Relaxed surfaces of Sc3PtC4 (Immm)

Miller indices refer to the conventional cell with roughly a = 3.4 Å, b = 4.6 Å, c = 12.2 Å. A slab's termination, or an adsorbate's site, needn't be the most stable one. Unless it was free, the lattice is the bulk crystal's, which may come from another functional.

A (112) slab (20 C, 5 Pt and 15 Sc atoms), relaxed in r2SCAN:
40
Lattice="5.6627 0 0 -0.696 6.6498 0 0 0 26.9322" pbc="T T F"
C 3.112 2.029 7.837
C 4.363 1.66 8.223
Sc 0.98 2.542 8.257
Sc 1.925 6.603 8.41
Pt 4.758 6.501 8.55
C 0.372 4.752 8.741
Sc 3.854 3.912 8.765
C 1.559 4.435 9.458
C 1.334 1.121 9.939
Sc 4.582 1.513 10.658
C 2.277 0.655 10.878
Pt 2.851 5.536 10.867
Sc 0.003 5.526 10.993
C 4.01 3.68 11.18
Sc 1.78 2.868 11.303
C 5.181 3.347 11.966
C 4.034 6.557 12.415
Sc 2.468 0.403 13.171
C -0.493 6.178 13.252
Pt 0.696 4.384 13.466
Sc 3.527 4.384 13.466
C 1.885 2.591 13.68
Sc 5.283 1.716 13.761
C 3.021 2.212 14.518
C 1.874 5.422 14.967
Sc -0.388 5.9 15.629
C 3.045 5.089 15.752
Sc 1.389 3.243 15.939
C 5.473 1.464 16.054
Pt 4.203 3.233 16.066
Sc 3.169 0.606 16.274
C 0.754 0.998 16.993
C -0.167 4.334 17.474
C 1.02 4.017 18.191
Sc 3.201 4.857 18.167
Pt 2.297 2.268 18.382
Sc 5.13 2.166 18.522
C 3.388 0.459 18.709
Sc 0.412 6.227 18.675
C 4.639 0.09 19.096

A (110) slab (16 C, 4 Pt and 12 Sc atoms), relaxed in r2SCAN with the first 12 atoms held:
32
Lattice="5.6627 0 0 -2.8313 6.0571 0 0 0 24.9539" pbc="T T F"
Sc -1.068 2.308 10.643
Sc 1.764 3.749 10.643
C 2.34 1.555 11.091
C -0.491 4.502 11.091
Sc 0.696 0 12.015
Pt 3.527 0 12.015
C 4.715 1.555 12.939
C 1.884 4.502 12.939
Sc 2.46 2.308 13.387
Sc -0.372 3.749 13.387
C 0.205 1.555 13.835
C 3.036 4.502 13.835
C 3.279 1.713 7.852
C 0.448 4.344 7.852
Sc 1.125 2.239 7.952
Sc -1.706 3.818 7.952
C 4.54 1.569 8.291
C 1.709 4.488 8.291
Pt 0.015 0 9.228
Sc 2.875 0 9.229
C 1.213 1.562 10.178
C -1.618 4.495 10.178
Sc 4.25 0 14.73
Pt 1.414 0 14.797
C 2.623 1.59 15.648
C -0.208 4.467 15.648
Sc 0.352 2.28 16.14
Sc 3.184 3.777 16.14
C 3.763 1.609 16.478
C 0.932 4.448 16.478
Pt 5.29 0 17.294
Sc 2.457 0 17.464

A (101) slab (32 C, 8 Pt and 24 Sc atoms), relaxed in r2SCAN:
64
Lattice="6.6861 0 0 2.9875 8.4246 0 0 0 28.2693" pbc="T T F"
Sc 1.047 2.006 7.656
Sc 4.023 3.319 8.24
Sc 5.532 7.555 8.265
C 5.738 1.956 8.816
C 6.206 3.309 8.843
C 7.231 6.197 8.844
C 7.715 7.475 8.836
Pt 9.617 8.366 8.99
Pt 8.152 4.28 9.056
C 2.493 2.195 9.307
C 3.849 6.492 9.441
C 3.368 5.162 9.525
C 1.906 0.896 9.678
Sc 4.173 0.89 10.14
Sc 5.631 5.125 10.139
Sc 7.04 2.223 10.801
Sc 8.512 6.474 10.834
Sc 3.111 3.641 11.41
Sc 4.612 7.87 11.432
C 4.877 2.254 12.025
C 6.365 6.458 12.034
C 5.347 3.607 12.057
C 6.849 7.819 12.061
Pt 7.265 4.526 12.447
Pt 5.775 0.329 12.467
C 0.99 1.239 12.936
C 1.506 2.611 12.854
C 2.496 5.444 12.896
C 2.989 6.83 12.889
Sc 3.232 1.217 13.487
Sc 4.726 5.435 13.497
Sc 6.087 2.593 14.14
Sc 7.56 6.793 14.129
Sc 2.235 3.951 14.772
Sc 3.729 8.169 14.782
C 5.971 8.148 15.333
C 3.972 2.556 15.38
C 4.465 3.942 15.374
C 5.455 6.775 15.416
Pt 4.885 0.633 15.802
Pt 6.382 4.861 15.822
C 6.798 1.568 16.209
C 7.282 2.929 16.235
C 8.3 5.78 16.212
C 8.77 7.133 16.245
Sc 2.349 1.517 16.837
Sc 3.85 5.746 16.86
Sc 5.135 2.912 17.436
Sc 6.607 7.163 17.468
Sc 6.487 0.071 18.13
Sc 8.016 4.261 18.131
C 2.068 0.066 18.592
C 3.593 4.225 18.745
C 3.112 2.895 18.828
C 4.468 7.192 18.963
Pt 5.495 5.106 19.213
Pt 4.03 1.021 19.279
C 5.932 1.911 19.433
C 6.416 3.19 19.425
C 7.441 6.078 19.426
C 7.909 7.43 19.453
Sc 1.429 1.831 20.004
Sc 2.938 6.067 20.029
Sc 5.914 7.381 20.614

A (114) slab (24 C, 6 Pt and 18 Sc atoms), relaxed in r2SCAN with the first 18 atoms held:
48
Lattice="5.6627 0 0 1.4393 8.1741 0 0 0 27.7117" pbc="T T F"
Pt 2.831 4.488 11.822
Sc 5.663 4.488 11.822
C 5.171 2.114 12.127
C 1.644 6.261 12.182
Sc 3.899 7.12 12.355
Sc 5.291 0.014 13.323
C 1.884 0.873 13.496
C 4.019 5.02 13.551
Pt 0.696 2.645 13.856
Sc 3.527 2.645 13.856
C 3.036 0.271 14.161
C 5.171 4.418 14.215
Sc 1.764 5.277 14.389
Sc 4.595 6.345 15.357
C 6.85 7.204 15.53
C 1.884 3.177 15.585
Sc 1.392 0.803 15.889
Pt 4.223 0.803 15.889
C 3.273 1.992 7.924
C 4.535 1.954 7.967
Sc 1.052 2.318 8.429
Sc 3.864 3.757 9.329
C 6.023 4.362 9.512
C 1.004 0.368 9.741
Sc 1.937 6.337 9.743
Pt 4.781 6.231 9.814
C 1.624 3.94 10.011
C 3.677 8.025 10.107
Sc 4.505 0.721 10.234
Sc 1.752 1.83 11.341
C 4.018 2.679 11.474
C 6.242 6.928 11.52
C 3.051 2.593 16.242
C 2.264 6.548 16.221
Sc 5.296 3.424 16.401
Sc 2.495 4.535 17.375
C 4.81 5.44 17.484
C 5.448 1.309 17.718
Sc 6.448 7.152 17.941
Pt 3.572 7.182 18.031
C 1.05 0.873 18.195
C 5.7 4.654 18.251
Sc 3.227 1.561 18.452
Sc 6.127 2.793 19.389
C 2.755 3.477 19.735
Pt 1.618 5.387 19.767
Sc 4.426 5.402 19.929
C 4.011 3.143 19.956
